Relaxed structures: Fm-3m Cu(111) on P6/mmm NdGa2(10-11)

13 cells of Cu(111) on 3 of NdGa2(10-11), with [1-21] along [1-210]; the film is strained by +3.2% and −3.2% in the plane and +0.1% along its normal. The learned potential PET-MAD placed the film on the substrate, for up to three pairs of terminations. DFT then relaxed up to 6 Å on each side of the interface, with the rest of the substrate held and the rest of the film rigid, and the same atoms of each slab alone.

The interface (Cu78Ga30Nd15), relaxed in r2SCAN+rVV10:
123
Lattice="4.232 0 0 -2.116 16.9333 0 0 0 38.4" pbc="T T F"
Ga 2.109 3.839 7.085
Ga -0.007 9.483 7.085
Ga 2.11 15.128 7.085
Nd -0.005 1.673 7.306
Nd 2.111 7.317 7.306
Nd -0.005 12.962 7.306
Ga -0.006 4.878 7.815
Ga 2.11 10.523 7.815
Ga -0.006 16.167 7.815
Ga 2.111 1.019 9.605
Ga -0.006 6.664 9.605
Ga 2.111 12.308 9.605
Nd 2.122 4.206 10.287
Nd 0.006 9.851 10.287
Nd 2.122 15.495 10.287
Ga -0.006 1.763 10.644
Ga 2.111 7.407 10.644
Ga -0.006 13.052 10.644
Ga 0 3.311 12.588
Ga 2.116 8.955 12.588
Ga 0 14.599 12.588
Nd 2.116 0.885 13.053
Nd 0 6.529 13.053
Nd 2.116 12.174 13.053
Ga 2.116 4.104 13.518
Ga 0 9.748 13.518
Ga 2.116 15.393 13.518
Ga -0.004 0.032 15.385
Ga 2.125 5.676 15.365
Ga 0.011 11.328 15.358
Nd -0.005 3.251 15.887
Nd 2.128 8.903 15.864
Nd 0.002 14.547 15.87
Ga 2.11 0.881 16.328
Ga 0.013 6.508 16.289
Ga 2.128 12.15 16.29
Ga 0.075 8.004 18.3
Ga 2.122 13.595 18.339
Ga 2.1 2.307 18.457
Nd 2.117 5.641 18.518
Nd 0.041 11.252 18.503
Nd 2.095 16.88 18.536
Ga -0.015 3.504 18.989
Ga 2.225 9.08 18.991
Ga -0.024 14.666 18.998
Cu -0.899 7.637 20.845
Cu -0.882 12.9 20.925
Cu 1.259 1.185 20.957
Cu 3.356 2.394 20.999
Cu 3.438 5.035 21.042
Cu 1.278 14.181 21.004
Cu 1.302 3.792 21.059
Cu 1.22 6.412 21.129
Cu 1.142 8.983 21.107
Cu -0.961 10.27 21.076
Cu 1.239 11.589 21.096
Cu -0.864 15.552 21.093
Cu 1.207 16.778 21.191
Cu 2.746 1.193 23.131
Cu 0.636 2.468 23.076
Cu 2.765 3.758 23.094
Cu 0.66 5.064 23.138
Cu 2.774 6.374 23.052
Cu 0.615 7.683 23.139
Cu 2.742 8.946 23.089
Cu 0.611 10.286 23.119
Cu 2.756 11.617 23.095
Cu 0.623 12.903 23.077
Cu -1.483 14.19 23.088
Cu -1.469 16.819 23.11
Cu 0.641 15.46 23.154
Cu 0.04 3.766 25.146
Cu 2.165 5.078 25.145
Cu 0.038 6.372 25.149
Cu 2.158 7.665 25.144
Cu 2.158 10.284 25.122
Cu 0.039 11.594 25.15
Cu 2.15 12.892 25.14
Cu 0.043 16.796 25.146
Cu 0.043 1.172 25.154
Cu 2.151 2.477 25.154
Cu 0.035 8.985 25.163
Cu 0.033 14.176 25.158
Cu 2.162 15.497 25.157
Cu 1.533 1.163 27.197
Cu 3.649 2.466 27.197
Cu 1.533 3.768 27.197
Cu -0.583 5.071 27.197
Cu 1.533 6.373 27.197
Cu -0.583 7.676 27.197
Cu 1.533 8.978 27.197
Cu -0.583 10.281 27.197
Cu 1.533 11.583 27.197
Cu -0.583 12.886 27.197
Cu 1.533 14.188 27.197
Cu -0.583 15.491 27.197
Cu 1.533 16.794 27.197
Cu 3.035 1.165 29.231
Cu 0.919 2.467 29.231
Cu 3.035 3.77 29.231
Cu 0.92 5.072 29.231
Cu 3.035 6.375 29.231
Cu 0.919 7.678 29.231
Cu 3.035 8.98 29.231
Cu 0.919 10.283 29.231
Cu -1.196 11.585 29.231
Cu 0.919 12.888 29.231
Cu -1.197 14.19 29.231
Cu 0.92 15.493 29.231
Cu -1.197 16.795 29.231
Cu 0.3 1.163 31.256
Cu 2.416 2.466 31.256
Cu 0.3 3.768 31.256
Cu 2.416 5.071 31.256
Cu 0.3 6.373 31.256
Cu 2.416 7.676 31.256
Cu 0.3 8.978 31.256
Cu 2.416 10.281 31.256
Cu 0.3 11.584 31.256
Cu 2.416 12.886 31.256
Cu 0.3 14.189 31.256
Cu -1.816 15.491 31.256
Cu 0.3 16.794 31.256

The strained slab of Fm-3m Cu(111) alone (Cu78), relaxed in r2SCAN+rVV10:
78
Lattice="4.232 0 0 -2.116 16.9333 0 0 0 24" pbc="T T F"
Cu 1.278 1.164 6.898
Cu 3.394 2.467 6.898
Cu 1.278 3.769 6.898
Cu 3.394 5.072 6.898
Cu 1.278 6.374 6.898
Cu -0.838 7.677 6.898
Cu 1.278 8.979 6.898
Cu -0.838 10.282 6.898
Cu 1.278 11.585 6.898
Cu -0.838 12.887 6.898
Cu 1.278 14.19 6.898
Cu -0.838 15.492 6.898
Cu 1.278 16.795 6.898
Cu 2.78 1.165 8.931
Cu 0.664 2.468 8.931
Cu 2.78 3.77 8.931
Cu 0.664 5.073 8.931
Cu 2.78 6.375 8.931
Cu 0.664 7.678 8.931
Cu 2.78 8.98 8.931
Cu 0.664 10.283 8.931
Cu 2.78 11.585 8.931
Cu 0.664 12.888 8.931
Cu -1.452 14.191 8.931
Cu 0.664 15.493 8.931
Cu -1.452 16.796 8.931
Cu 0.061 1.163 10.969
Cu 2.177 2.466 10.969
Cu 0.061 3.769 10.969
Cu 2.177 5.071 10.969
Cu 0.061 6.374 10.969
Cu 2.177 7.676 10.969
Cu 0.061 8.979 10.969
Cu 2.177 10.281 10.969
Cu 0.061 11.584 10.969
Cu 2.177 12.886 10.969
Cu 0.061 14.189 10.969
Cu 2.177 15.492 10.969
Cu 0.061 16.794 10.969
Cu 1.556 1.163 13.015
Cu 3.672 2.466 13.015
Cu 1.556 3.769 13.015
Cu -0.56 5.071 13.015
Cu 1.556 6.374 13.015
Cu -0.56 7.676 13.015
Cu 1.556 8.979 13.015
Cu -0.56 10.281 13.015
Cu 1.556 11.584 13.015
Cu -0.56 12.887 13.015
Cu 1.556 14.189 13.015
Cu -0.56 15.492 13.015
Cu 1.556 16.794 13.015
Cu 3.059 1.165 15.048
Cu 0.943 2.468 15.048
Cu 3.059 3.77 15.048
Cu 0.943 5.073 15.048
Cu 3.059 6.375 15.048
Cu 0.943 7.678 15.048
Cu 3.059 8.981 15.048
Cu 0.943 10.283 15.048
Cu -1.173 11.586 15.048
Cu 0.943 12.888 15.048
Cu -1.173 14.191 15.048
Cu 0.943 15.493 15.048
Cu -1.173 16.796 15.048
Cu 0.323 1.164 17.074
Cu 2.439 2.466 17.074
Cu 0.323 3.769 17.074
Cu 2.439 5.071 17.074
Cu 0.323 6.374 17.074
Cu 2.439 7.676 17.074
Cu 0.323 8.979 17.074
Cu 2.439 10.282 17.074
Cu 0.323 11.584 17.074
Cu 2.439 12.887 17.074
Cu 0.323 14.189 17.074
Cu -1.793 15.492 17.074
Cu 0.323 16.794 17.074
